Relaxed structures: amorphous SiO2/HfO2 with an oxide layer of 75% Ge and 25% Sn

Each slab has the added oxide between SiO2 below and HfO2 above. Learned potentials melted, quenched and relaxed it. DFT then relaxed only its middle, for up to 12 steps.

A slab (Ge6Hf24O112Si24Sn2), relaxed in r2SCAN:
168
Lattice="10.5 0 0 0 10.5 0 0 0 29" pbc="T T F"
O 4.412 6.795 5.126
O 7.144 5.593 5.227
O 6.762 8.245 5.266
O 9.366 8.758 5.274
O 7.743 0.365 5.46
O 1.712 7.989 5.456
Si 6.051 6.814 5.641
O 9.973 4.476 5.709
O 1.966 5.513 5.662
Si 2.872 6.86 5.847
Si 7.913 9.271 5.855
O 7.751 3.126 6.005
Si 8.308 4.665 6.031
O 5.55 1.588 6.136
Si 0.274 8.526 6.094
Si 7.18 1.645 6.335
Si 0.908 4.649 6.568
O 0.64 10.018 6.585
O 3.124 0.401 6.686
O 1.903 3.441 7.091
Si 4.538 0.977 7.254
O 5.881 6.712 7.253
O 10.245 7.582 7.294
O 8.402 5.485 7.428
O 3.268 7.054 7.424
O 7.734 9.245 7.503
Si 1.796 0.036 7.556
O 4.245 4.676 7.629
O 7.498 1.3 7.913
O 0.429 5.288 8
Si 4.544 6.226 8.011
Si 3.195 3.532 8.103
Si 9.655 6.299 8.079
O 5.365 10.351 8.104
O 4.045 2.17 8.212
O 1.057 1.199 8.451
Si 6.973 10.341 8.462
O 2.264 9.379 8.602
O 9.205 6.712 9.542
O 2.407 3.355 9.56
O 4.46 6.266 9.626
Si 1.75 1.861 9.824
O 7.367 10.226 9.977
Si 2.946 9.669 10.063
O 2.938 0.798 10.227
O 4.416 8.987 10.244
O 6.841 7.666 10.376
Si 8.325 7.14 10.807
O 0.69 1.95 11.069
O 5.293 4.441 11.233
Si 4.404 5.797 11.187
Si 5.585 8.346 11.181
O 6.286 1.694 11.264
O 2.029 9.127 11.279
Si 7.031 0.28 11.458
O 9.133 8.335 11.512
O 8.164 5.842 11.761
O 2.947 5.606 11.863
O 5.014 7.077 12.033
O 6.122 9.58 12.104
Ge 5.865 3.108 12.182
O 9.992 3.952 12.248
O 8.424 0.413 12.261
Si 0.465 2.676 12.518
Si 8.608 4.656 12.753
Ge 9.293 9.476 12.789
Si 2.005 9.578 12.848
O 7.37 3.608 12.92
O 2.792 0.481 13.108
O 1.96 2.98 13.114
O 4.603 2.556 13.23
O 0.421 6.909 13.178
O 0.438 9.781 13.241
Sn 2.372 6.508 13.51
O 10.212 1.83 13.696
Si 3.14 1.975 13.656
O 2.766 8.427 13.69
O 8.4 8.95 14.197
O 8.896 5.249 14.252
Ge 10.219 6.306 14.657
O 3.699 5.779 14.905
O 1.247 5.475 15.112
Si 9.81 1.758 15.259
O 3.249 1.929 15.263
O 6.338 4.802 15.414
O 8.234 2.093 15.538
Ge 5.242 6.073 15.713
O 5.743 7.719 15.736
O 10.13 0.308 15.932
O 0.221 2.893 16.003
O 9.925 7.351 16.024
Sn 9.143 9.127 15.989
Hf 7.242 3.451 16.53
O 2.361 7.655 16.523
Hf 2.443 5.681 16.824
O 4.07 10.072 16.792
O 8.736 4.644 17
Hf 3.815 1.693 17.117
O 5.454 2.755 17.35
Ge 10.274 3.923 17.325
O 4.476 5.612 17.31
Hf 5.83 8.778 17.439
Ge 2.91 8.938 17.527
O 7.896 9.219 17.499
O 2.546 3.318 17.572
O 0.642 5.37 17.759
O 1.643 9.989 18.082
O 6.027 0.018 18.448
O 6.356 6.936 18.418
O 7.584 3.056 18.609
O 4.194 8.262 18.622
O 0.033 2.931 18.779
O 2.573 6.362 18.856
O 9.482 7.418 19.099
O 3.939 1.806 19.242
Hf 4.551 6.207 19.29
O 9.344 0.54 19.502
Hf 5.629 2.939 19.538
Hf 2.315 3.106 19.535
Hf 7.524 10.21 19.596
O 4.053 4.291 19.739
Hf 0.625 6.419 19.674
Hf 7.852 6.537 19.728
Hf 0.613 10.166 19.773
Hf 8.979 3.005 20.041
O 9.201 4.951 20.07
O 6.478 4.91 20.224
O 1.507 1.325 20.317
O 1.257 8.306 20.305
O 6.944 1.513 20.404
O 1.407 4.684 20.397
O 7.149 8.38 20.36
O 0.066 3.068 21.922
O 5.312 3.07 21.946
O 0.065 6.567 21.922
O 5.312 6.569 21.945
O 0.065 10.067 21.922
O 5.311 10.068 21.945
O 2.594 3.061 22.131
O 7.839 3.071 22.129
O 2.593 6.563 22.128
O 7.839 6.568 22.13
O 2.594 10.064 22.131
O 7.837 10.069 22.132
Hf 1.48 1.313 22.41
Hf 6.724 1.319 22.427
Hf 1.48 4.813 22.407
Hf 6.724 4.818 22.428
Hf 1.479 8.314 22.407
Hf 6.724 8.317 22.427
Hf 4.06 3.062 23.529
Hf 9.316 3.068 23.509
Hf 4.059 6.563 23.526
Hf 9.316 6.567 23.509
Hf 4.06 10.062 23.529
Hf 9.316 10.067 23.509
O 0.107 1.317 23.877
O 2.911 1.312 23.95
O 5.355 1.316 23.901
O 8.168 1.321 23.944
O 0.11 4.814 23.877
O 2.912 4.813 23.945
O 5.355 4.816 23.903
O 8.17 4.819 23.945
O 0.109 8.318 23.876
O 2.912 8.312 23.945
O 5.355 8.314 23.902
O 8.17 8.317 23.944

A slab (Ge6Hf24O112Si24Sn2), relaxed in r2SCAN:
168
Lattice="10.5 0 0 0 10.5 0 0 0 29" pbc="T T F"
O 4.008 6.889 5.228
O 0.987 2.714 5.366
O 1.86 5.415 5.354
O 1.375 8.033 5.412
O 0.278 0.039 5.558
O 5.607 4.732 5.598
O 6.736 7.254 5.612
Si 2.464 6.873 5.824
O 9.162 8.438 5.766
O 5.872 1.86 5.949
Si 5.41 6.345 5.922
Si 0.933 4.253 5.987
O 9.908 4.815 6.093
Si 0.179 8.973 6.065
Si 1.073 1.298 6.217
O 6.916 9.828 6.211
O 2.594 0.757 6.438
Si 6.163 3.413 6.415
O 7.766 3.491 6.434
Si 7.649 8.38 6.403
Si 6.219 0.589 6.946
Si 8.824 4.387 7.233
O 2.664 7.051 7.444
O 1.383 4.031 7.517
O 5.21 6.527 7.52
O 4.829 0.07 7.642
O 0.527 1.597 7.747
O 0.377 8.959 7.663
Si 3.307 0.58 7.893
O 5.564 3.476 7.916
O 8.032 5.595 7.913
O 7.77 8.082 8.014
O 7.292 1.156 8.058
Si 3.836 6.4 8.371
O 3.392 2.081 8.516
Si 0.557 3.048 8.495
O 9.531 3.603 8.473
O 3.46 4.846 8.494
Si 4.21 3.451 8.78
O 2.446 10.055 8.856
Si 7.896 6.802 8.983
Si 0.753 9.586 9.074
O 9.752 10.396 9.362
Si 8.275 0.697 9.474
O 3.947 7.347 9.652
O 1.238 3.027 9.916
O 6.623 6.631 9.946
O 9.176 7.023 9.925
O 0.844 8.418 10.219
O 4.686 3.533 10.334
O 8.787 1.944 10.424
O 0.826 5.646 10.377
O 7.196 10.398 10.441
Si 0.068 7.064 10.709
Ge 5.247 7.214 10.814
Si 1.189 4.208 11.018
O 8.184 4.41 11.124
Si 8.973 3.052 11.58
O 2.625 4.307 11.672
Si 4.234 4.349 11.66
O 4.551 5.931 11.735
O 5.311 8.698 11.695
Ge 6.246 10.156 11.893
O 0.033 3.542 12.008
O 5.087 0.908 12.3
O 10.366 7.029 12.328
O 6.896 6.486 12.681
Sn 7.054 4.427 12.75
O 5.205 3.785 12.855
O 8.184 2.743 12.999
O 2.88 2.355 13.182
O 7.278 9.859 13.286
Si 3.949 1.198 13.46
O 3.078 10.335 13.607
Ge 0.786 6.652 13.772
O 1.59 5.127 13.858
O 1.875 7.986 13.892
Sn 1.397 3.18 14.237
O 0.221 1.617 14.409
Ge 6.774 6.753 14.366
Si 2.61 9.21 14.632
O 7.712 5.224 14.716
O 4.718 1.609 14.849
Si 7.494 9.67 14.885
O 5.313 6.188 15.136
O 10.151 6.69 15.129
O 7.499 8.052 15.23
O 4.027 8.671 15.248
O 9.971 3.798 15.271
O 8.801 10.408 15.42
Ge 9.249 5.297 15.654
Hf 9.361 1.783 15.78
O 6.242 10.236 15.751
Si 5.811 1.268 15.949
O 1.745 9.768 15.878
O 7.158 2.219 16.026
O 2.132 2.99 16.078
Ge 4.237 7.182 16.066
O 2.772 6.394 16.483
O 8.68 5.638 17.279
O 0.107 1.157 17.456
O 5.242 1.564 17.478
O 5.186 7.551 17.539
O 9.06 3.007 17.637
O 0.198 8.07 17.748
Hf 1.224 9.889 17.729
Hf 1.579 2.811 17.872
O 0.776 4.742 17.911
O 6.04 4.664 17.986
Hf 7.042 2.75 18.147
Hf 1.611 6.578 18.09
Hf 7.035 6.589 18.157
O 7.813 8.381 18.352
O 2.474 0.862 18.517
O 2.607 8.579 18.496
O 7.674 0.913 18.675
O 3.249 3.265 18.878
Hf 4.277 1.275 19.243
Hf 9.56 4.622 19.207
Hf 9.412 1.417 19.3
O 3.191 6.21 19.294
Hf 4.314 8.106 19.327
Hf 9.446 8.066 19.345
Hf 4.549 4.692 19.351
O 10.429 9.986 19.622
O 8.319 6.24 19.652
O 5.063 9.955 19.694
O 5.568 2.844 19.815
O 0.369 2.931 19.753
O 8.216 3.204 19.817
O 0.333 6.467 19.804
O 5.671 6.534 19.825
O 9.622 1.205 21.44
O 9.626 4.707 21.437
O 9.622 8.216 21.437
O 4.372 1.202 21.451
O 4.372 4.701 21.452
O 4.368 8.209 21.452
O 1.654 1.206 21.643
O 6.9 1.203 21.645
O 1.654 4.703 21.639
O 6.9 4.706 21.638
O 1.651 8.208 21.645
O 6.898 8.206 21.639
Hf 0.539 2.954 21.922
Hf 5.787 2.954 21.932
Hf 0.541 6.455 21.921
Hf 5.786 6.455 21.932
Hf 0.538 9.958 21.925
Hf 5.783 9.955 21.935
Hf 3.124 1.203 23.038
Hf 8.377 1.204 23.028
Hf 3.123 4.701 23.035
Hf 8.376 4.706 23.022
Hf 3.122 8.205 23.038
Hf 8.375 8.206 23.024
O 4.42 2.95 23.408
O 9.671 2.957 23.393
O 4.421 6.453 23.408
O 9.673 6.458 23.39
O 4.42 9.954 23.413
O 9.671 9.958 23.401
O 1.976 2.955 23.459
O 7.231 2.958 23.453
O 1.978 6.452 23.453
O 7.232 6.457 23.452
O 1.976 9.956 23.459
O 7.23 9.953 23.457

A slab (Ge6Hf24O112Si24Sn2), relaxed in r2SCAN:
168
Lattice="10.5 0 0 0 10.5 0 0 0 29" pbc="T T F"
O 7.545 0.778 5.097
O 10.329 0.141 5.214
O 1.851 8.677 5.325
O 4.796 1.503 5.441
O 2.401 5.958 5.543
O 2.276 0.732 5.591
O 6.737 3.185 5.609
Si 8.825 0.057 5.826
O 4.416 7.71 5.827
O 8.548 8.969 5.821
Si 6.364 1.635 5.854
Si 1.202 10.078 5.919
O 6.147 5.694 6.021
Si 2.773 7.508 5.979
O 2.776 3.269 6.101
Si 3.366 1.736 6.208
Si 2.027 4.667 6.511
O 0.393 4.509 6.557
Si 6.69 4.343 6.722
O 9.346 6.672 6.762
Si 5.548 6.995 6.783
Si 8.456 7.984 7.087
O 8.212 4.478 7.265
O 6.854 7.806 7.295
O 8.913 0.657 7.358
O 6.475 1.238 7.437
Si 9.656 5.201 7.373
O 0.888 9.844 7.509
O 2.497 7.604 7.578
O 3.584 1.217 7.724
O 5.593 3.934 7.864
O 2.55 5.073 7.999
O 4.798 6.534 8.143
Si 7.773 1.135 8.42
O 9.142 8.653 8.391
Si 3.217 6.475 8.489
Si 0.05 9.358 8.811
O 10.115 5.268 8.92
O 8.296 2.526 9.058
Si 3.819 1.348 9.296
Si 5.387 3.772 9.459
O 7.299 0.251 9.698
O 5.187 2.162 9.666
O 0.866 8.264 9.7
O 10.163 0.041 9.864
O 2.588 2.19 9.929
O 3.922 10.416 10.026
O 4.045 4.359 10.139
O 6.737 4.377 10.127
O 3.112 6.774 10.055
Si 7.947 3.336 10.424
Si 10.458 4.954 10.467
Si 2.804 3.523 10.826
O 1.421 4.343 10.768
O 9.294 3.975 11.006
Si 0.613 7.762 11.234
Si 7.17 0.706 11.272
O 10.384 6.331 11.291
O 7.307 2.306 11.48
Si 9.966 10.361 11.479
Si 3.427 7.24 11.569
Si 4.345 10.068 11.558
O 4.462 8.471 11.653
O 5.794 0.182 11.918
O 10.154 8.831 11.928
O 8.488 0.16 12.013
O 0.628 0.795 12.109
O 1.981 7.742 12.089
O 3.265 3.077 12.308
O 3.992 6.057 12.487
O 3.218 0.156 12.577
Si 1.765 0.481 13.208
O 5.835 4.155 13.35
O 8.389 5.237 13.53
Ge 4.702 5.381 13.916
Ge 3.264 2.863 14.051
Ge 7.375 3.878 14.15
O 1.803 1.849 14.208
O 7.793 2.203 14.305
O 1.264 9.955 14.316
O 3.401 4.472 14.706
Ge 9.612 5.875 14.666
O 10.256 7.496 14.763
O 4.408 1.858 14.908
O 5.479 6.467 15.022
O 10.324 4.394 15.239
O 9.173 10.069 15.425
Hf 0.644 0.53 15.871
O 7.249 4.37 15.855
Sn 7.919 1.057 15.979
O 3.541 9.135 15.972
O 6.2 0.024 16.099
Sn 4.221 0.496 16.305
O 9.825 1.989 16.34
O 8.817 6.215 16.263
Hf 6.707 6.22 16.539
Hf 9.463 8.333 16.49
O 7.425 8.137 16.787
Hf 9.342 3.905 16.931
O 2.3 0.829 17.066
O 2.244 6.667 17.071
Ge 3.149 8.154 17.336
O 0.359 9.674 17.321
O 7.558 2.45 17.42
O 5.437 5.396 17.918
O 0.634 4.521 17.961
O 8.177 10.403 18.004
O 4.753 7.882 18.1
O 4.806 0.06 18.181
O 8.083 5.036 18.246
Hf 6.453 9.331 18.184
O 4.646 2.742 18.556
Hf 6.404 3.628 18.602
O 9.893 7.291 18.582
Hf 1.347 6.451 18.816
O 2.147 8.518 18.797
Hf 1.447 0.111 19.036
O 9.427 2.767 19.067
O 1.537 2.148 19.29
O 6.893 7.58 19.378
Ge 0.484 3.484 19.468
Hf 8.386 1.083 19.596
Hf 5.006 6.453 19.589
Hf 8.447 6.353 19.67
Hf 4.859 1.241 19.799
O 3.069 5.874 19.85
O 10.145 0.1 20.036
O 6.725 2.279 20.034
O 6.554 10.32 20.046
O 3.13 0.183 20.156
O 10.303 5.12 20.152
O 6.529 5.152 20.174
O 1.363 3.542 21.75
O 4.864 3.542 21.747
O 8.367 3.544 21.745
O 1.356 8.793 21.742
O 4.865 8.792 21.742
O 8.375 8.794 21.742
O 1.363 0.82 21.936
O 4.865 0.817 21.938
O 8.366 0.82 21.933
O 1.362 6.068 21.938
O 4.863 6.067 21.939
O 8.364 6.069 21.934
Hf 3.111 4.952 22.232
Hf 6.614 4.953 22.229
Hf 10.112 4.951 22.23
Hf 3.112 10.206 22.225
Hf 6.617 10.205 22.224
Hf 10.115 10.201 22.227
Hf 1.363 2.286 23.332
Hf 4.865 2.289 23.329
Hf 8.366 2.287 23.327
Hf 1.361 7.54 23.326
Hf 4.864 7.539 23.326
Hf 8.366 7.539 23.325
O 3.114 3.582 23.705
O 6.616 3.581 23.7
O 10.11 3.579 23.703
O 3.11 8.832 23.694
O 6.617 8.832 23.694
O 10.115 8.831 23.705
O 3.114 1.14 23.753
O 6.615 1.14 23.752
O 10.114 1.136 23.755
O 3.112 6.393 23.754
O 6.614 6.391 23.752
O 10.111 6.388 23.754

A slab (Ge6Hf24O112Si24Sn2), relaxed in r2SCAN:
168
Lattice="10.5 0 0 0 10.5 0 0 0 29" pbc="T T F"
O 3.939 5.173 5.227
O 6.318 6.711 5.204
O 8.316 8.392 5.383
O 9.181 1.003 5.524
O 1.421 1.264 5.458
O 1.202 4.577 5.522
O 3.978 0.631 5.659
O 8.992 4.563 5.721
O 10.44 6.802 5.73
O 5.67 9.144 5.691
O 0.269 9.429 5.659
O 6.534 1.057 5.883
Si 5.37 5.598 5.896
Si 0.126 0.5 6.041
Si 6.825 8.054 5.965
O 6.305 4.277 6.052
Si 2.709 4.539 6.115
Si 9.786 8.22 6.089
Si 10.389 5.257 6.203
Si 5.329 0.082 6.333
Si 2.78 1.459 6.327
O 3.137 3.019 6.412
Si 7.97 1.132 6.606
Si 7.769 4.099 6.71
O 8.038 2.604 7.241
O 4.993 6.322 7.296
O 2.613 5.385 7.499
O 7.034 8.044 7.594
O 0.086 0.824 7.654
O 9.595 8.329 7.704
O 8.042 10.459 7.717
O 2.591 0.856 7.828
O 10.423 5.112 7.838
O 5.168 0.045 7.956
O 7.86 4.992 8.06
Si 3.793 6.082 8.339
Si 8.206 8.943 8.283
Si 1.27 0.757 8.755
O 3.469 7.591 8.845
Si 9.235 4.966 8.93
Si 5.319 0.388 9.562
O 4.033 5.099 9.565
O 1.346 9.899 9.602
O 9.54 3.582 9.712
O 1.107 1.956 9.802
O 8.332 8.628 9.874
O 4.938 1.907 10.1
O 8.886 6.029 10.075
O 4.404 9.73 10.22
O 6.778 0.122 10.264
Si 3.989 8.187 10.266
O 0.275 7.643 10.354
Si 0.273 3.068 10.616
Si 9.191 7.479 10.642
O 5.118 7.127 10.809
Si 1.262 8.844 10.801
O 1.271 4.313 10.914
Si 4.711 5.547 10.964
O 5.856 4.415 11.093
O 2.68 8.182 11.212
Si 5.53 2.837 11.36
Si 7.184 0.55 11.798
O 6.913 2.151 11.8
O 10.231 2.494 12.016
O 3.609 5.487 12.138
O 8.746 0.331 12.192
O 0.642 9.371 12.187
O 8.963 7.483 12.285
Ge 1.991 4.879 12.385
O 4.491 2.861 12.592
O 6.227 10.376 12.913
Si 9.592 1.448 13.055
O 1.044 6.103 13.098
O 7.652 4.734 13.448
O 6.29 7.642 13.414
Sn 0.238 7.835 13.353
O 2.205 3.588 13.553
O 0.297 0.905 13.988
Si 3.742 3.257 13.976
Sn 7.817 6.599 14.017
O 8.485 2.08 14.055
Ge 5.87 9.183 14.127
O 4.193 9.289 14.54
Ge 8.295 3.681 14.685
O 9.64 7.059 14.841
O 1.063 8.898 14.836
O 4.258 4.564 14.901
O 4.063 2.08 15.014
O 9.835 4.292 15.165
Ge 0.388 10.459 15.437
O 6.816 9.182 15.63
O 2.064 6.744 15.662
O 7.337 6.222 15.899
Hf 2.926 8.619 15.86
O 7.179 3.43 16.07
Ge 3.405 5.578 16.122
Hf 0.133 5.747 16.26
O 4.465 7.082 16.303
O 9.418 10.405 16.292
O 1.886 0.06 16.363
Hf 5.029 2.638 16.644
O 1.826 4.546 16.578
O 6.116 1.105 16.8
Hf 6.495 7.502 17.066
Hf 7.565 10.384 17.267
O 4.106 4.644 17.557
O 9.145 4.637 17.636
O 8.272 8.433 17.727
O 3.546 1.89 17.754
Ge 7.881 3.411 17.759
O 3.191 8.912 17.822
O 8.498 1.753 17.922
O 0.019 6.861 17.983
O 5.955 9.299 18.213
Hf 2.369 0.269 18.386
Hf 2.339 3.556 18.36
O 6.353 3.711 18.549
O 1.103 1.981 18.682
O 5.982 6.713 18.805
O 0.567 10.027 19.003
Hf 9.684 8.45 19.104
O 1.233 4.82 19.305
Hf 4.55 8.515 19.39
Hf 9.848 1.378 19.464
Hf 4.976 5.081 19.485
Hf 9.894 5.185 19.465
O 8.652 10.255 19.754
O 9.035 3.307 19.879
O 3.606 3.605 19.898
O 3.701 6.716 19.886
O 3.519 10.2 19.927
O 8.857 6.837 19.985
O 4.804 1.545 21.557
O 10.054 1.544 21.555
O 4.805 5.05 21.557
O 10.055 5.053 21.553
O 4.805 8.55 21.557
O 10.056 8.551 21.554
O 7.526 5.054 21.749
O 2.277 8.553 21.75
O 2.277 1.554 21.751
O 7.526 1.555 21.751
O 2.277 5.053 21.752
O 7.528 8.552 21.75
Hf 3.391 3.304 22.043
Hf 8.64 3.305 22.04
Hf 3.392 6.805 22.04
Hf 8.643 6.803 22.038
Hf 3.393 10.303 22.04
Hf 8.643 10.304 22.038
Hf 0.806 1.55 23.139
Hf 6.057 1.551 23.141
Hf 0.806 5.052 23.139
Hf 6.057 5.053 23.141
Hf 0.806 8.552 23.139
Hf 6.058 8.552 23.14
O 4.764 3.302 23.515
O 10.014 3.305 23.509
O 4.764 6.806 23.513
O 10.013 6.805 23.511
O 4.764 10.304 23.513
O 10.013 10.303 23.511
O 1.954 3.302 23.567
O 7.205 3.304 23.567
O 1.954 6.802 23.565
O 7.206 6.801 23.565
O 1.954 10.303 23.564
O 7.205 10.302 23.563

A slab (Ge6Hf24O112Si24Sn2), relaxed in r2SCAN:
168
Lattice="10.5 0 0 0 10.5 0 0 0 29" pbc="T T F"
O 1.486 5.811 5.032
O 1.448 0.438 5.326
O 2.027 2.975 5.288
O 0.643 8.482 5.389
O 9.312 0.175 5.707
O 3.98 1.221 5.703
Si 1.259 4.335 5.746
O 10.128 4.132 5.785
O 6.756 0.891 5.869
Si 1.515 7.2 5.941
O 5.111 9.277 5.95
Si 0.287 9.986 5.948
Si 2.407 1.551 6.022
O 3.102 7.544 6.155
Si 5.26 0.381 6.274
Si 8.188 0.898 6.681
Si 4.492 8.036 6.833
O 8.543 2.497 7.008
Si 9.067 4.085 7.04
O 7.865 5.227 6.962
O 5.612 6.841 7.029
O 1.867 4.511 7.249
O 0.76 6.857 7.347
O 0.387 9.993 7.571
O 2.063 1.444 7.652
Si 6.961 6.324 7.827
O 5.217 0.581 7.875
O 8.077 10.421 8.026
Si 0.943 5.465 8.169
O 10.018 4.666 8.291
O 7.754 7.709 8.26
O 4.125 8.691 8.29
Si 0.948 0.635 8.572
Si 7.786 9.168 9.013
Si 4.861 9.972 8.983
O 10.27 1.662 9.193
O 6.395 5.605 9.155
O 1.691 5.497 9.577
O 6.293 9.436 9.608
O 1.53 10.471 9.911
O 4.017 0.047 10.171
O 8.959 9.184 10.154
O 0.505 7.547 10.416
Si 9.668 2.042 10.688
Si 6.278 5.172 10.695
O 6.849 3.672 10.767
Si 1.413 6.318 10.931
O 8.138 1.496 10.957
O 9.647 3.584 11.2
Si 9.992 8.514 11.217
O 4.793 5.089 11.291
Si 1.316 0.271 11.501
Si 6.898 2.327 11.639
O 7.093 6.25 11.585
Si 4.274 0.479 11.678
O 0.255 1.447 11.724
O 5.418 1.634 11.655
O 2.805 6.632 11.652
O 0.619 5.492 12.035
O 2.728 0.831 12.143
O 0.513 9.479 12.061
O 9.142 7.693 12.297
Si 3.797 5.609 12.45
Si 10.125 4.359 12.559
O 4.77 9.767 12.612
Si 8.13 6.544 12.769
O 7.231 2.683 13.195
O 8.871 5.172 13.199
O 3.162 4.345 13.251
O 4.575 6.61 13.488
O 0.352 3.522 13.726
O 7.418 7.079 14.139
O 7.275 0.05 14.183
Hf 2.117 2.995 14.386
O 2.101 7.7 14.39
Sn 5.369 10.145 14.412
O 1.663 1.047 14.662
O 4.898 1.599 14.684
Ge 6.351 2.621 14.693
Ge 3.748 7.309 14.851
O 5.946 4.287 14.977
O 9.722 8.046 15.259
O 9.576 0.497 15.461
O 4.54 8.763 15.464
Si 7.996 0.413 15.608
Ge 8.278 7.063 15.657
Ge 0.901 7.775 15.703
Ge 0.722 0.506 15.987
O 7.4 1.958 15.995
O 3.979 6.051 16.098
O 2.218 3.134 16.282
Ge 5.553 5.342 16.304
O 1.391 9.39 16.398
O 1.349 6.355 16.53
O 7.387 9.72 16.531
O 6.557 6.812 16.602
O 8.859 5.881 16.734
O 0.812 1.023 17.695
O 6.049 4.41 17.761
O 3.237 0.888 18.32
O 6.066 0.964 18.349
O 8.616 0.981 18.29
Hf 2.097 2.805 18.285
O 0.813 4.408 18.288
O 3.342 4.517 18.31
O 3.258 7.962 18.306
Hf 7.587 6.039 18.393
Hf 1.878 6.167 18.444
O 0.725 7.981 18.396
O 8.314 7.999 18.444
O 8.526 4.245 18.505
Hf 2.027 9.632 18.543
Sn 7.367 9.822 18.539
Hf 7.304 2.607 18.566
O 5.785 6.303 19.49
O 5.779 9.394 19.651
Hf 4.602 0.966 19.759
Hf 9.935 0.981 19.834
Hf 10.026 4.37 19.844
Hf 4.639 4.506 19.776
Hf 9.871 7.942 19.836
O 0.641 2.564 19.882
O 5.854 2.86 19.923
Hf 4.51 7.869 19.853
O 0.542 6.17 20.04
O 0.602 9.84 19.961
O 3.35 2.704 20.183
O 8.563 6.17 20.241
O 8.532 2.574 20.305
O 3.299 6.162 20.306
O 3.31 9.689 20.276
O 8.551 9.75 20.284
O 4.455 0.929 21.939
O 9.702 0.939 21.928
O 4.459 4.432 21.937
O 9.704 4.436 21.931
O 4.459 7.924 21.942
O 9.707 7.933 21.932
O 1.928 0.924 22.123
O 7.175 0.939 22.131
O 1.929 4.424 22.125
O 7.177 4.441 22.136
O 1.933 7.923 22.13
O 7.177 7.936 22.135
Hf 3.045 2.676 22.417
Hf 8.29 2.689 22.416
Hf 3.047 6.172 22.42
Hf 8.292 6.188 22.42
Hf 3.045 9.675 22.422
Hf 8.29 9.688 22.415
Hf 0.455 0.927 23.512
Hf 5.707 0.934 23.525
Hf 0.456 4.425 23.515
Hf 5.706 4.434 23.527
Hf 0.457 7.925 23.516
Hf 5.708 7.932 23.529
O 1.604 2.673 23.938
O 4.412 2.684 23.894
O 6.855 2.685 23.947
O 9.663 2.684 23.888
O 1.601 6.172 23.939
O 4.409 6.176 23.902
O 9.661 6.183 23.893
O 1.6 9.674 23.939
O 4.409 9.681 23.901
O 6.852 9.686 23.944
O 9.659 9.688 23.886
O 6.854 6.188 23.953
